Relaxed point defects in GaKO2 (I-42d)

Each is one defect in a periodic cell, named by the atoms that it adds and removes. Nearby atoms may have rearranged, and its site needn't be the most stable one. Unless it was free, the lattice is the bulk crystal's, which may come from another functional.

One O vacancy (Ga16K16O31, charge +2), relaxed in r2SCAN:
63
Lattice="5.6444 5.6444 -7.556 5.6444 -5.6444 -7.556 -5.6444 5.6444 -7.556" pbc="T T T"
O 7.009 3.579 -19.845
Ga 2.838 8.422 -18.884
K 5.606 5.59 -18.687
O 3.52 4.109 -17.838
Ga 2.791 5.576 -16.994
K 5.658 2.851 -16.898
O 1.344 4.892 -16.073
O 9.955 0.753 -16.044
O 4.165 6.324 -16.021
K 2.839 2.834 -15.162
Ga 5.678 0.015 -15.115
Ga 5.622 5.631 -15.118
O 6.414 1.413 -14.176
O 4.946 4.197 -14.173
O 0.73 7.051 -14.166
K 2.849 5.663 -13.32
K 2.844 0.004 -13.187
Ga 5.683 2.803 -13.223
Ga -0.017 8.406 -13.178
K 8.438 -0.026 -13.145
Ga -0.132 3.185 -12.99
O 1.577 3.404 -12.581
O -1.323 2.066 -12.289
O 7.093 3.526 -12.26
O 4.299 2.094 -12.219
O -1.407 7.68 -12.232
K 5.619 5.659 -11.544
K 5.66 -0.042 -11.426
Ga 2.795 -2.75 -11.343
Ga 2.876 2.834 -11.329
Ga -2.83 8.393 -11.299
K 0.061 5.764 -11.12
O 3.519 -1.291 -10.485
O 7.801 1.288 -10.516
O 2.041 1.512 -10.38
O -2.07 4.17 -10.366
O 3.565 4.3 -10.426
O 2.152 7.179 -10.272
K 5.604 -2.784 -9.655
K 5.703 2.697 -9.668
Ga 2.806 0.075 -9.479
Ga -2.771 5.628 -9.458
Ga 2.832 5.69 -9.456
K -0.032 2.795 -9.235
O 1.398 -0.662 -8.542
O 4.222 0.792 -8.537
O 1.434 4.94 -8.536
O -1.365 6.367 -8.543
O -4.087 5.033 -8.237
Ga 5.503 5.273 -7.799
K 2.796 -2.785 -7.639
Ga 5.62 0.061 -7.605
K 2.756 2.793 -7.551
K -2.798 2.807 -7.447
O 4.842 -1.344 -6.635
O 0.658 1.411 -6.612
O 4.84 4.168 -6.583
O -0.695 4.268 -6.599
K 2.761 0.04 -5.672
Ga -0.016 2.833 -5.656
O -1.463 2.141 -4.739
O 1.413 3.485 -4.691
O 2.045 1.307 -2.853

One Ga vacancy (Ga15K16O32, charge -3), relaxed in r2SCAN:
63
Lattice="5.6444 5.6444 -7.556 5.6444 -5.6444 -7.556 -5.6444 5.6444 -7.556" pbc="T T T"
K 5.64 5.643 -19.383
Ga 2.881 2.913 -18.891
O 3.583 4.363 -17.967
O 2.036 7.199 -17.803
K 5.742 2.855 -17.172
Ga 2.8 5.72 -16.998
O 9.567 0.822 -16.093
O 1.384 4.918 -16.106
O 4.209 6.401 -16.007
K 2.881 2.825 -15.267
Ga 5.642 0.003 -15.114
K 2.825 8.417 -14.964
O 4.887 4.222 -14.214
O 6.372 1.396 -14.129
O 0.826 1.73 -14.145
O 0.794 6.93 -14.061
O -0.792 4.373 -14.044
K 2.53 -0.028 -13.698
K 8.746 0.036 -13.699
Ga 5.567 2.808 -13.23
Ga -0.027 2.913 -13.158
Ga 0.032 8.38 -13.158
K 2.856 5.553 -13.054
O 4.085 2.042 -12.433
O -1.528 2.127 -12.309
O 6.92 3.584 -12.251
O 1.533 9.161 -12.304
O 1.266 3.577 -11.979
O -1.264 7.712 -11.986
K 5.637 -0.003 -11.335
Ga 2.765 2.727 -11.333
Ga 8.375 2.876 -11.339
K -0.005 5.643 -11.338
K 5.639 5.64 -10.837
O -2.066 4.372 -10.683
O 2.067 6.901 -10.695
O 2.06 1.269 -10.424
O 3.515 4.106 -10.354
O -3.518 7.169 -10.374
O 3.601 -1.568 -10.23
K -0.088 2.782 -9.616
Ga 2.73 5.612 -9.512
Ga -2.734 5.672 -9.514
Ga 2.837 -0.08 -9.44
K 5.68 -3.107 -8.978
K 5.613 3.099 -8.969
O 1.276 4.853 -8.613
O -1.283 6.436 -8.617
O 4.251 0.726 -8.547
O -3.928 4.821 -8.537
O 1.426 -0.756 -8.448
K 2.774 2.829 -7.703
Ga -0.004 0.004 -7.558
Ga 5.642 0.002 -7.554
K 2.831 -2.765 -7.41
O 0.753 1.439 -6.674
O 4.826 3.933 -6.575
O -0.729 4.265 -6.556
Ga 0.078 2.844 -5.673
K 2.778 0.095 -5.495
O 1.562 3.606 -4.876
O -1.273 2.062 -4.696
Ga -2.729 2.761 -3.779

One Ga vacancy (Ga15K16O32, charge -2, atomic moments summing to 0.8 μB), relaxed in r2SCAN:
63
Lattice="5.6444 5.6444 -7.556 5.6444 -5.6444 -7.556 -5.6444 5.6444 -7.556" pbc="T T T"
K 5.64 5.643 -19.297
Ga 2.871 2.914 -18.895
O 3.578 4.355 -17.973
O 2.038 7.191 -17.802
K 5.732 2.857 -17.159
Ga 2.8 5.712 -16.996
O 4.352 0.79 -16.157
O 9.601 0.8 -16.05
O 1.385 4.907 -16.103
O 4.212 6.395 -16.017
K 2.887 2.84 -15.252
Ga 5.641 0.003 -15.104
K 2.845 8.414 -14.983
O 0.812 1.708 -14.168
O 4.892 4.226 -14.206
O 6.378 1.398 -14.132
O 0.794 6.942 -14.083
K 2.579 -0.017 -13.632
K 8.692 0.025 -13.625
Ga 5.573 2.808 -13.233
Ga -0.055 2.911 -13.176
Ga 0.059 8.386 -13.181
K 2.858 5.563 -13.066
O 4.089 2.045 -12.436
O -1.526 2.13 -12.308
O 1.528 9.158 -12.304
O 6.926 3.578 -12.245
O -1.277 7.74 -12.053
O 1.277 3.552 -12.041
K 5.637 -0.003 -11.337
Ga 2.774 2.727 -11.337
Ga 8.372 2.868 -11.334
K -0.005 5.644 -11.336
K 5.64 5.639 -10.922
O -2.092 4.357 -10.619
O 2.097 6.916 -10.628
O 2.065 1.276 -10.43
O 3.511 4.112 -10.356
O -3.513 7.161 -10.377
O 3.599 -1.561 -10.229
K -0.079 2.781 -9.602
Ga 2.741 5.589 -9.486
Ga -2.741 5.693 -9.493
Ga 2.837 -0.073 -9.438
K 5.672 -3.064 -9.043
K 5.628 3.055 -9.041
O 1.287 4.853 -8.595
O 1.423 -0.75 -8.458
O 4.251 0.735 -8.547
O -3.952 4.838 -8.503
K 2.765 2.809 -7.692
Ga -0.004 0.003 -7.56
Ga 5.642 0.002 -7.568
K 2.81 -2.759 -7.424
O 0.747 1.435 -6.667
O 4.84 3.962 -6.607
O -0.735 4.263 -6.558
O 4.852 -1.28 -6.507
Ga 0.071 2.842 -5.676
K 2.774 0.085 -5.508
O 1.556 3.602 -4.878
O -1.28 2.066 -4.69
Ga -2.727 2.77 -3.775

One interstitial O atom (Ga16K16O33, charge -2), loosely relaxed in r2SCAN:
65
Lattice="5.6444 5.6444 -7.556 5.6444 -5.6444 -7.556 -5.6444 5.6444 -7.556" pbc="T T T"
O 5.501 5.17 -20.765
O 6.85 3.388 -19.518
O 2.173 6.941 -17.968
O 3.499 4.102 -17.715
K 5.792 2.901 -16.964
Ga 2.877 5.63 -16.88
O 4.375 6.44 -16.097
O 1.623 5.02 -15.699
K 2.98 2.685 -15.232
Ga 5.747 -0.012 -15.092
Ga 0.07 5.782 -14.991
K 2.77 8.375 -14.966
Ga 0.007 11.206 -15.029
O 0.701 1.747 -14.55
O 6.397 1.453 -14.163
O 4.924 4.268 -14.199
O -0.754 4.408 -14.059
O 0.669 7.133 -13.922
Ga -0.144 8.858 -13.373
K 8.547 -0.223 -13.276
Ga -0.057 2.836 -13.308
Ga 5.587 2.836 -13.243
K 2.5 -0.089 -13.14
K 2.725 5.483 -13.115
O -1.689 8.038 -12.588
O -1.597 2.117 -12.541
O 4.049 2.082 -12.518
O 6.884 3.507 -12.124
O 6.818 -2.074 -11.97
O 1.179 3.428 -12.048
K -0.091 5.946 -11.528
K 5.531 0.101 -11.369
Ga 2.759 2.751 -11.368
Ga 8.428 2.751 -11.393
Ga 8.4 -2.794 -11.307
Ga 2.723 8.332 -11.276
K -0.064 0.124 -10.893
O -2.115 4.18 -10.488
O 3.524 4.202 -10.549
O -3.443 6.962 -10.432
O 3.536 -1.596 -10.292
O 2.202 1.338 -10.315
O 2.093 6.894 -10.287
K 5.747 2.866 -9.672
K 0.043 3.017 -9.501
Ga 2.949 -0.098 -9.408
Ga 2.923 5.512 -9.377
Ga -2.71 5.586 -9.428
K 5.79 -2.705 -9.316
O 4.512 0.624 -8.752
O -1.119 6.284 -8.754
O 4.396 6.337 -8.666
O 1.586 -0.638 -8.268
O -3.955 5.002 -8.25
O 1.616 4.819 -8.247
K 2.81 2.488 -7.653
K 2.968 -2.935 -7.569
O 4.92 3.744 -7.556
Ga 0.056 0.072 -7.471
O -0.739 4.302 -6.554
O 0.703 1.434 -6.418
Ga -0.089 2.872 -5.567
K 2.754 -0.051 -5.484
O -1.589 2.068 -4.845
K -0.057 0.133 -3.685

One interstitial O atom (Ga16K16O33, charge -1, atomic moments summing to 0.9 μB), loosely relaxed in r2SCAN:
65
Lattice="5.6444 5.6444 -7.556 5.6444 -5.6444 -7.556 -5.6444 5.6444 -7.556" pbc="T T T"
O 5.381 5.058 -20.891
O 6.832 3.425 -19.495
O 2.163 6.941 -17.955
O 3.514 4.095 -17.758
K 5.795 2.913 -16.916
Ga 2.886 5.61 -16.904
O 4.405 6.404 -16.155
O 1.624 5.004 -15.721
K 2.994 2.697 -15.224
Ga 0.067 0.032 -15.099
Ga 5.741 0.006 -15.098
Ga 0.077 5.763 -15.015
K 2.846 8.351 -15.024
O 0.722 1.733 -14.483
O 6.387 1.475 -14.175
O 4.933 4.282 -14.182
O -0.751 4.408 -14.069
O 0.711 7.129 -13.961
K 8.454 -0.202 -13.261
Ga -0.058 2.87 -13.279
Ga -0.107 8.71 -13.283
Ga 5.583 2.842 -13.228
K 2.558 -0.111 -13.149
K 2.736 5.482 -13.125
O -1.685 7.97 -12.579
O -1.573 2.095 -12.518
O 4.041 2.084 -12.517
O 6.876 3.49 -12.089
O 6.819 -2.084 -11.974
O 1.193 3.456 -12.042
K -0.09 5.887 -11.484
K 5.535 0.116 -11.35
Ga 8.43 2.741 -11.382
Ga 2.763 2.751 -11.357
Ga 8.392 -2.821 -11.307
Ga 2.727 8.354 -11.264
K -0.079 0.134 -10.997
O -2.112 4.167 -10.472
O 3.541 4.171 -10.489
O -3.477 6.949 -10.425
O 3.539 -1.566 -10.301
O 2.177 1.33 -10.328
O 2.095 6.91 -10.295
K 5.776 2.911 -9.588
K 0.056 3.007 -9.488
Ga 2.947 -0.076 -9.401
Ga 2.914 5.524 -9.389
Ga -2.715 5.583 -9.439
K 5.791 -2.689 -9.331
O -1.139 6.288 -8.754
O 4.501 0.674 -8.728
O 4.416 6.342 -8.702
O -3.971 4.984 -8.254
O 1.614 -0.634 -8.242
O 1.622 4.847 -8.241
K 2.966 -2.935 -7.57
K 2.776 2.506 -7.635
Ga 0.065 0.068 -7.485
O 4.912 3.81 -7.423
O -0.739 4.319 -6.561
O 0.679 1.446 -6.43
Ga -0.099 2.887 -5.573
K 2.73 -0.076 -5.5
O -1.624 2.104 -4.874
K -0.083 0.138 -3.757

One interstitial K atom (Ga16K17O32, charge +1), relaxed in r2SCAN:
65
Lattice="5.6444 5.6444 -7.556 5.6444 -5.6444 -7.556 -5.6444 5.6444 -7.556" pbc="T T T"
K 5.185 5.009 -20.034
Ga 2.895 2.946 -18.932
O 3.631 4.402 -18.009
O 2.194 7.216 -17.773
K 5.515 2.781 -16.898
Ga 2.796 5.677 -16.936
O 1.297 4.811 -16.336
O 9.795 0.651 -15.911
O 4.115 6.332 -15.778
K 8.296 2.854 -15.162
K 2.635 8.522 -15.182
K 2.68 2.793 -15.128
Ga 5.613 5.581 -14.934
O 0.726 1.05 -14.153
O 4.871 4.095 -14.163
O 6.23 1.348 -14.119
O 0.807 6.592 -14.033
K 8.335 0.104 -13.581
Ga 0.114 8.151 -13.438
Ga 0.019 2.566 -13.306
K 2.982 0.023 -13.164
Ga 5.618 2.768 -13.141
K 3.015 5.685 -13.1
O 1.559 9.031 -12.628
O 1.474 3.348 -12.469
O 7.171 3.474 -12.437
O -1.279 7.857 -12.266
O -1.354 1.932 -12.228
O 4.317 2.083 -12.032
Ga 2.822 -2.724 -11.365
Ga -2.755 2.831 -11.377
K 0.218 5.596 -11.44
K 5.786 -0.052 -11.272
Ga 2.822 2.897 -11.301
O -1.997 4.372 -10.658
O 3.405 -1.158 -10.554
O 3.469 4.492 -10.625
O -3.474 7.224 -10.4
K -0.016 0.661 -10.294
O 2.092 7.28 -10.262
O 2.207 1.741 -10.003
K 5.472 2.7 -9.571
Ga -2.792 5.691 -9.627
K 5.487 -2.935 -9.513
Ga 2.797 5.755 -9.48
Ga 2.824 0.101 -9.351
K -0.185 3.134 -9.165
O -4.318 4.888 -8.98
O 1.336 -0.649 -8.5
O 1.383 5.028 -8.531
O -1.535 6.289 -8.428
O 4.195 0.63 -8.261
Ga 5.696 5.453 -7.812
Ga 5.656 -0.268 -7.595
K 2.723 2.813 -7.513
Ga -0.075 5.618 -7.548
O 5.156 3.788 -7.107
O 4.943 -1.778 -6.823
O -0.713 4.095 -6.698
O 0.725 1.278 -6.391
K 3.014 -0.014 -5.683
Ga 0.049 2.811 -5.602
O 1.563 3.632 -4.903
O -1.252 2.191 -4.459
K 0.168 -0.041 -3.854

One interstitial Ga atom (Ga17K16O32, charge +3), loosely relaxed in r2SCAN:
65
Lattice="5.6444 5.6444 -7.556 5.6444 -5.6444 -7.556 -5.6444 5.6444 -7.556" pbc="T T T"
Ga 5.587 5.636 -20.606
O 6.588 4.108 -19.872
Ga 2.954 8.234 -18.921
O 2.236 6.906 -17.926
O 3.503 4.102 -17.804
K 5.616 2.822 -16.752
Ga 2.836 5.536 -16.846
O 4.228 6.293 -15.874
O 1.444 4.9 -15.837
K 2.906 2.729 -15.131
K 8.434 2.794 -15.123
K 2.804 8.398 -15.12
Ga 0.014 5.638 -14.967
O 6.227 1.44 -14.33
O 0.762 1.179 -14.236
O -0.739 4.139 -14.105
O 4.94 4.217 -13.999
O 0.684 7.102 -13.994
K 8.059 -0.108 -13.262
K 3.171 -0.019 -13.257
Ga 0.1 2.774 -13.263
Ga -0.192 8.516 -13.278
Ga 5.668 2.748 -13.182
K 2.823 5.64 -13.218
O -1.689 7.89 -12.51
O 7.267 3.268 -12.407
O 1.5 3.445 -12.37
O -1.075 1.526 -12.34
O 4.323 2.059 -12.123
O 6.802 -2.066 -12.022
K -0.011 5.698 -11.451
Ga 2.631 -2.611 -11.363
Ga 8.328 -2.836 -11.291
Ga 2.878 2.859 -11.288
K 5.628 0.052 -11.076
O -1.958 4.082 -10.606
O 3.571 4.403 -10.556
O 3.357 -1.21 -10.48
O 1.937 7.243 -10.479
K 0.039 0.032 -10.318
O 2.148 1.605 -10.147
K 5.647 2.752 -9.658
Ga -2.768 5.495 -9.663
K 5.607 -2.621 -9.574
Ga 2.803 5.795 -9.639
Ga 2.845 0.115 -9.303
K 0.005 2.922 -9.265
O 4.307 6.553 -8.817
O -4.2 4.745 -8.722
O -1.395 6.254 -8.725
O 1.548 5.028 -8.558
O 4.337 0.727 -8.434
O 1.492 -0.616 -8.265
Ga 0.02 5.638 -7.736
K 2.722 2.799 -7.566
Ga 0.01 0.01 -7.316
O -0.61 4.173 -6.836
O 4.854 4.466 -6.745
O 0.679 1.404 -6.345
K 2.803 -0.079 -5.638
Ga -0.11 2.896 -5.622
O -1.767 2.378 -4.952
K -0.015 0.051 -3.989
O 2.048 1.291 -2.898
Ga 0.035 0.014 -0.55

One interstitial Ga atom (Ga17K16O32, charge +1), loosely relaxed in r2SCAN:
65
Lattice="5.6444 5.6444 -7.556 5.6444 -5.6444 -7.556 -5.6444 5.6444 -7.556" pbc="T T T"
Ga 6.026 5.038 -20.297
Ga 2.875 2.917 -18.898
O 3.513 4.377 -17.961
O 2.2 7.239 -17.769
K 5.487 2.798 -17.022
Ga 2.719 5.678 -16.912
O 1.172 4.878 -16.369
O 4.098 0.678 -15.871
O 9.757 0.721 -15.948
O 4.005 6.247 -15.685
K 2.656 2.88 -15.198
K 2.665 8.512 -15.217
K 8.247 2.828 -15.07
Ga 5.577 5.508 -14.968
O -0.53 9.672 -14.336
O 4.886 4.001 -14.174
O 0.741 1.015 -14.139
O 0.716 6.66 -14.081
O 6.293 1.205 -13.919
K 8.593 0.043 -13.272
Ga 0.045 2.592 -13.285
Ga 0.034 8.149 -13.327
K 3.22 0.143 -13.205
Ga 5.648 2.729 -13.1
K 2.981 5.686 -13.128
O 1.641 9.026 -12.787
O 1.559 3.353 -12.553
O 7.174 3.518 -12.421
O -1.341 2.087 -12.204
O -1.285 7.739 -12.143
O 4.376 2.111 -11.917
Ga 2.848 -2.681 -11.405
K 0.202 5.502 -11.428
K 5.843 -0.082 -11.333
Ga -2.767 2.896 -11.338
Ga 2.821 2.897 -11.286
O 3.408 -1.111 -10.615
O 3.469 4.491 -10.59
O -2.019 4.401 -10.545
O 2.066 7.302 -10.37
K -0.267 0.62 -10.329
O -3.515 7.231 -10.308
O 2.1 1.752 -10.034
K 5.441 -2.871 -9.553
K 5.468 2.654 -9.491
Ga -2.807 5.719 -9.526
Ga 2.768 5.807 -9.529
Ga 2.719 0.108 -9.408
K -0.165 3.072 -9.153
O -4.36 4.864 -8.933
O 1.267 -0.705 -8.572
O 1.334 5.075 -8.638
O 4.057 0.637 -8.245
Ga 5.631 5.526 -7.868
Ga 5.55 -0.233 -7.61
K 2.686 2.89 -7.537
Ga -0.024 5.619 -7.527
O 4.949 -1.788 -6.839
O -0.667 4.055 -6.739
O 0.703 1.224 -6.45
K 2.976 -0.007 -5.682
Ga 0.055 2.757 -5.642
O 1.58 3.537 -4.938
O -1.251 2.18 -4.484
K 0.158 -0.048 -3.846

One interstitial Ga atom (Ga17K16O32, charge +2, atomic moments summing to 0.9 μB), loosely relaxed in r2SCAN:
65
Lattice="5.6444 5.6444 -7.556 5.6444 -5.6444 -7.556 -5.6444 5.6444 -7.556" pbc="T T T"
Ga 5.564 5.638 -20.569
O 6.825 3.826 -19.901
Ga 8.291 2.975 -18.94
Ga 2.916 8.321 -18.947
O 2.228 6.982 -17.904
O 3.53 4.124 -17.791
Ga 2.847 5.584 -16.875
K 5.635 2.801 -16.744
O 1.436 4.899 -15.93
O 4.231 6.322 -15.863
K 2.842 2.75 -15.149
K 8.457 2.767 -15.117
K 2.789 8.417 -15.079
Ga 0.02 5.644 -15.043
O 0.673 1.233 -14.261
O 6.264 1.432 -14.265
O 4.908 4.198 -14.059
O 0.705 7.044 -14.032
K 8.14 -0.104 -13.261
K 3.09 -0.02 -13.271
Ga 0.017 2.813 -13.281
Ga -0.113 8.475 -13.272
Ga 5.63 2.764 -13.172
K 2.825 5.62 -13.207
O -1.63 7.875 -12.491
O -1.329 1.816 -12.426
O 1.447 3.443 -12.382
O 7.119 3.39 -12.286
O 4.262 2.045 -12.16
O 6.866 -2.05 -12.051
K 0 5.7 -11.482
Ga 8.382 -2.813 -11.295
Ga 2.821 2.83 -11.303
K 5.636 0.058 -11.105
O -1.977 4.167 -10.608
O 3.532 4.367 -10.57
O 3.382 -1.268 -10.453
O 1.952 7.19 -10.456
K 0.061 -0.015 -10.292
O 2.122 1.584 -10.136
K 5.646 2.792 -9.695
K 5.595 -2.658 -9.615
Ga -2.76 5.541 -9.633
Ga 2.79 5.752 -9.623
Ga 2.856 0.086 -9.321
K -0.031 2.929 -9.284
O 4.298 6.503 -8.82
O -4.188 4.773 -8.72
O -1.407 6.275 -8.634
O 4.35 0.76 -8.504
O 1.533 5.003 -8.516
O 1.518 -0.633 -8.24
Ga 0.022 5.637 -7.675
K 2.761 2.785 -7.566
Ga 0.019 0.008 -7.321
O -0.63 4.17 -6.784
O 4.944 4.39 -6.769
O 4.891 -1.455 -6.623
O 0.714 1.397 -6.359
K 2.816 -0.072 -5.624
Ga -0.072 2.879 -5.604
O -1.641 2.271 -4.841
K -0.011 0.056 -3.952
O 2.073 1.344 -2.874
Ga 0.034 0.002 -0.514

O in place of one K atom (Ga16K15O33, charge +1), loosely relaxed in r2SCAN:
64
Lattice="5.6444 5.6444 -7.556 5.6444 -5.6444 -7.556 -5.6444 5.6444 -7.556" pbc="T T T"
O 4.611 5.084 -18.703
O 3.476 4.539 -18.118
O 2.123 7.324 -17.776
K 5.573 2.971 -17.098
Ga 2.808 5.919 -16.851
O 1.413 4.924 -16.22
O 4.236 0.734 -16.015
O 9.811 0.654 -15.914
O 4.171 6.426 -15.79
K 2.714 2.784 -15.096
K 8.343 2.79 -15.089
Ga 0.053 5.535 -15.111
K 2.675 8.607 -15.059
Ga 5.662 5.598 -15.045
O 4.91 4.058 -14.353
O 0.73 1.234 -14.159
O 6.362 1.22 -14.039
O 0.725 6.839 -14.01
K 8.702 -0.015 -13.347
Ga 5.63 2.743 -13.28
Ga 0.015 2.655 -13.249
K 2.977 5.663 -13.175
Ga 0.019 8.398 -13.245
K 2.783 0.042 -12.992
O 7.078 3.55 -12.463
O 1.418 3.458 -12.36
O 1.523 9.076 -12.442
O -1.465 2.144 -12.283
O 4.288 2.133 -12.176
O -1.338 7.769 -12.162
K 5.791 0.015 -11.38
Ga 2.844 -2.761 -11.294
Ga 2.85 2.924 -11.336
K 0.168 5.651 -11.296
O -2.11 4.476 -10.643
O 3.519 4.486 -10.616
O 3.531 -1.23 -10.511
O -3.503 7.324 -10.202
O 2.118 7.263 -10.172
O 2.279 1.674 -10.124
K -0.132 2.608 -9.725
K 5.453 2.807 -9.472
Ga -2.787 5.746 -9.484
K 5.491 -2.854 -9.398
Ga 2.825 0.068 -9.423
Ga 2.8 5.706 -9.436
O -4.286 4.952 -8.762
O 1.342 4.877 -8.645
O 1.441 -0.665 -8.467
O 4.228 0.66 -8.351
K 2.661 2.798 -7.574
Ga 5.675 5.522 -7.619
Ga -0.01 5.558 -7.574
O 5.012 3.947 -6.909
O 5.004 -1.65 -6.803
O -0.752 4.119 -6.672
O 0.717 1.245 -6.371
K 3.01 -0.054 -5.772
Ga -0.02 2.783 -5.654
O 1.493 3.589 -4.889
O -1.311 2.123 -4.519
Ga 2.785 2.792 -3.91
Ga 2.779 -2.683 -3.82
K 0.175 -0.001 -3.768

O in place of one K atom (Ga16K15O33, charge -1), loosely relaxed in r2SCAN:
64
Lattice="5.6444 5.6444 -7.556 5.6444 -5.6444 -7.556 -5.6444 5.6444 -7.556" pbc="T T T"
O 6.845 3.45 -19.704
O 3.44 4.336 -18.118
O 2.11 7.176 -17.755
K 5.612 3.192 -17.179
Ga 2.898 5.674 -16.997
O 4.326 6.324 -16.016
O 1.565 4.937 -15.94
K 2.817 2.644 -15.186
K 8.391 2.548 -15.107
K 2.718 8.338 -15.085
O 4.932 4.046 -14.386
O 0.667 1.386 -14.199
O 0.605 6.928 -14.022
O 6.341 1.209 -13.946
K 2.836 5.52 -13.428
Ga 5.545 2.735 -13.255
Ga -0.136 2.772 -13.291
Ga -0.12 8.444 -13.23
K 8.651 -0.179 -13.074
K 2.602 -0.118 -13.051
O -1.676 2.168 -12.478
O 3.994 2.098 -12.44
O -1.661 7.778 -12.428
O 1.181 3.569 -12.278
O 6.797 -2.151 -12.138
O 6.782 3.506 -12.127
Ga 2.75 3.049 -11.496
Ga 8.328 2.848 -11.354
Ga 8.329 -2.806 -11.322
K 5.627 0.107 -11.341
K 0.019 5.81 -11.326
Ga 2.704 8.389 -11.337
O 3.52 4.567 -10.825
O 1.828 0.865 -10.573
O -2.151 4.347 -10.622
O 3.567 -1.515 -10.477
O -3.523 7.152 -10.188
O 2.024 7.159 -10.153
O 2.336 2.15 -9.923
K -0.153 2.703 -9.733
K 5.467 2.97 -9.522
Ga 2.85 5.648 -9.492
Ga -2.721 5.652 -9.451
K 5.634 -2.734 -9.355
Ga 2.882 -0.194 -9.409
O 4.379 0.652 -8.732
O 4.391 6.285 -8.691
O -1.179 6.352 -8.691
O 1.576 4.85 -8.423
O -4.056 4.902 -8.424
O 1.661 -0.75 -8.167
Ga 5.667 -0.046 -7.6
Ga -5.575 5.593 -7.614
Ga 0.078 5.566 -7.582
Ga 0.072 -0.06 -7.506
K 2.732 2.641 -7.392
O 4.866 -1.536 -6.857
O 4.948 4.089 -6.859
O -0.775 4.135 -6.767
O 0.663 1.265 -6.368
K 2.851 -0.207 -5.66
Ga -0.155 2.784 -5.679
O -1.675 2.052 -4.915
K 0.066 0.205 -3.793

O in place of one K atom (Ga16K15O33, charge -3), loosely relaxed in r2SCAN:
64
Lattice="5.6444 5.6444 -7.556 5.6444 -5.6444 -7.556 -5.6444 5.6444 -7.556" pbc="T T T"
O 5.482 4.63 -19.533
Ga 2.781 8.42 -18.819
O 2.23 6.839 -17.996
K 5.784 3.099 -17.356
O 3.299 3.858 -17.405
Ga 2.732 5.5 -16.814
O 1.328 4.937 -15.786
O 4.083 6.291 -15.818
Ga 5.691 0.116 -15.026
K 2.96 2.799 -14.942
O 0.585 1.679 -14.388
O 0.532 7.362 -14.389
O 6.385 1.59 -14.122
O 4.954 4.462 -13.824
Ga -0.1 2.995 -13.305
K 2.611 5.94 -13.295
Ga 0.012 8.845 -13.164
K 8.736 -0.094 -13.132
Ga 5.599 2.895 -13.101
K 2.276 0.01 -12.924
O 1.947 8.75 -12.814
O -1.634 2.293 -12.539
O 4.083 2.106 -12.395
O -1.369 7.727 -12.358
O 1.353 3.586 -12.316
O 7.173 -1.99 -12.14
O 6.877 3.501 -11.922
K 5.516 0.075 -11.347
Ga 2.747 2.846 -11.342
Ga -2.688 8.434 -11.31
K -0.079 5.588 -11.213
K 5.553 5.608 -11.17
K -0.352 1.034 -10.598
O 2.094 6.956 -10.525
O 2.102 1.388 -10.431
O 3.491 4.151 -10.292
O 3.403 -1.531 -10.248
O -2.093 4.078 -10.219
K 5.875 -2.742 -9.553
Ga 2.736 -0.019 -9.441
Ga -2.727 5.656 -9.448
Ga 2.832 5.66 -9.437
K 5.769 2.885 -9.27
O 4.326 6.509 -8.766
O 4.262 0.713 -8.746
O -1.243 6.414 -8.632
O -4.1 5.11 -8.379
O 1.391 -0.628 -8.318
O 1.543 5.062 -8.282
K 2.792 2.782 -7.792
Ga 5.615 -5.519 -7.646
K 2.877 -2.813 -7.602
K -2.587 2.994 -7.622
Ga 5.521 0.187 -7.502
Ga -0.034 0.122 -7.393
O 4.869 4.215 -7.082
O 0.746 1.6 -6.623
O 4.767 -1.138 -6.466
O -0.667 4.478 -6.335
Ga 0.12 2.974 -5.57
K 2.648 0.024 -5.516
O -1.081 2.13 -4.469
Ga -2.695 2.733 -3.824
O 2.185 1.215 -3.067

O in place of one Ga atom (Ga15K16O33, charge +1, atomic moments summing to 1.7 μB), loosely relaxed in r2SCAN:
64
Lattice="5.6444 5.6444 -7.556 5.6444 -5.6444 -7.556 -5.6444 5.6444 -7.556" pbc="T T T"
O 6.883 3.486 -19.638
K 5.444 5.705 -18.884
O 3.535 3.981 -17.804
Ga 2.84 5.517 -17.02
K 5.883 2.931 -16.925
O 4.372 6.284 -16.307
O 1.537 4.925 -15.847
K 3.099 2.807 -15.186
Ga 5.644 0.105 -15.095
Ga 0.037 5.757 -15.144
O 0.743 7.321 -14.395
O 6.343 1.646 -14.334
O 0.776 1.888 -14.334
O 4.952 4.474 -14.003
O -0.692 4.6 -13.909
K 2.493 -0.015 -13.356
Ga -0.001 8.555 -13.297
K 8.22 -0.038 -13.194
Ga 5.611 2.924 -13.221
K 2.646 5.572 -13.244
Ga -0.048 3.048 -13.136
O -1.615 7.967 -12.675
O -1.526 2.135 -12.508
O 4.062 2.149 -12.545
O 6.924 3.503 -12.061
O 6.855 -2.118 -12.011
O 1.277 3.579 -11.962
K 5.458 5.68 -11.376
K -0.153 5.826 -11.364
K 5.401 0.062 -11.347
Ga 2.798 2.708 -11.337
Ga 8.435 2.705 -11.349
Ga 2.791 8.373 -11.325
O 7.77 1.162 -10.569
O 2.118 1.177 -10.548
O 2.243 6.859 -10.365
O -2.062 3.995 -10.286
O 3.503 -1.669 -10.192
O 3.564 3.991 -10.223
K 0.16 2.837 -9.451
Ga -2.694 5.561 -9.531
K 5.822 -2.894 -9.378
Ga 2.857 -0.104 -9.444
K 5.839 2.887 -9.413
Ga 2.764 5.405 -9.398
O 4.386 0.684 -8.753
O -1.215 6.367 -8.783
O -3.895 4.781 -8.358
O 4.285 6.147 -8.311
O 1.574 -0.638 -8.237
O 1.482 4.867 -8.238
Ga 0.025 0.116 -7.55
K 2.907 2.648 -7.644
K -2.538 2.686 -7.576
K 3.017 -2.83 -7.508
O 5.3 5.528 -7.531
O 0.628 1.673 -6.751
O 4.751 4.459 -6.731
O -0.767 4.501 -6.422
K 2.608 -0.017 -5.641
Ga -0.078 2.96 -5.642
O -1.586 2.12 -4.939
Ga 2.766 2.762 -3.824
O 2.182 1.16 -3.083
